Relaxed structures: C2/m As2Te3(100) on R-3 ZnPdF6(0001)

2 cells of As2Te3(100) on 4 of ZnPdF6(0001), with [010] along [1-100]; the film is strained by +4.8% and −2.9% in the plane and −0.1% along its normal. The learned potential PET-MAD placed the film on the substrate, for up to three pairs of terminations. DFT then relaxed up to 6 Å on each side of the interface, with the rest of the substrate held and the rest of the film rigid, and the same atoms of each slab alone.

The strained slab of C2/m As2Te3(100) alone (32 As and 48 Te atoms), relaxed in r2SCAN+rVV10:
80
Lattice="-7.2965 -4.2127 0 4.8644 -8.4253 0 0 0 43.2" pbc="T T F"
Te -4.703 -2.933 7.567
Te -1.055 -0.827 7.565
As -5.867 -5.138 8.761
As -2.218 -3.031 8.761
Te -3.295 -9.584 8.902
Te 0.352 -7.478 8.904
As -0.69 -9.891 10.003
As 2.96 -7.786 10.002
Te -2.989 -5.904 10.282
Te 0.661 -3.799 10.283
Te -6.488 -4.054 11.071
Te -2.84 -1.947 11.072
As -3.944 -8.47 11.362
As -0.297 -6.364 11.362
Te -1.324 -8.787 12.456
Te 2.325 -6.681 12.454
As -3.647 -4.774 12.564
As 0.001 -2.668 12.564
Te -4.805 -6.979 13.791
Te -1.157 -4.873 13.791
Te -1.987 -11.818 14.828
Te 1.662 -9.712 14.828
As -4.372 -3.513 16.014
As -0.724 -1.407 16.014
Te -1.792 -7.964 16.184
Te 1.856 -5.857 16.184
As -2.835 -10.384 17.281
As 0.814 -8.278 17.281
Te -5.145 -6.371 17.572
Te -1.497 -4.264 17.572
Te -0.111 -10.87 18.346
Te 3.537 -8.764 18.346
As -2.423 -6.861 18.631
As 1.225 -4.755 18.631
Te -3.464 -9.277 19.729
Te 0.185 -7.17 19.729
As -5.746 -5.3 19.902
As -2.098 -3.194 19.902
Te -3.268 -5.429 21.088
Te 0.38 -3.322 21.088
Te -0.45 -10.268 22.124
Te 3.198 -8.161 22.124
As -6.484 -4.069 23.311
As -2.835 -1.962 23.311
Te -3.904 -8.519 23.481
Te -0.255 -6.413 23.481
As -1.298 -8.834 24.578
As 2.35 -6.727 24.578
Te -3.608 -4.82 24.869
Te 0.04 -2.714 24.869
Te -2.223 -11.426 25.643
Te 1.425 -9.32 25.643
As -4.534 -7.416 25.928
As -0.886 -5.31 25.928
Te -1.927 -7.726 27.026
Te 1.722 -5.62 27.026
As -4.209 -3.749 27.199
As -0.561 -1.643 27.199
Te -5.379 -5.984 28.384
Te -1.731 -3.878 28.384
Te -2.561 -10.823 29.421
Te 1.087 -8.717 29.421
As -0.082 -10.943 30.608
As 3.566 -8.837 30.608
Te -2.386 -6.927 30.749
Te 1.262 -4.821 30.749
As -3.427 -9.343 31.86
As 0.221 -7.236 31.86
Te -5.732 -5.34 32.146
Te -2.084 -3.233 32.146
Te -0.712 -9.826 32.902
Te 2.936 -7.72 32.902
As -3.018 -5.847 33.207
As 0.63 -3.741 33.207
Te -4.055 -8.251 34.328
Te -0.407 -6.144 34.328
As -6.334 -4.295 34.473
As -2.686 -2.188 34.473
Te -3.864 -4.376 35.669
Te -0.215 -2.27 35.669
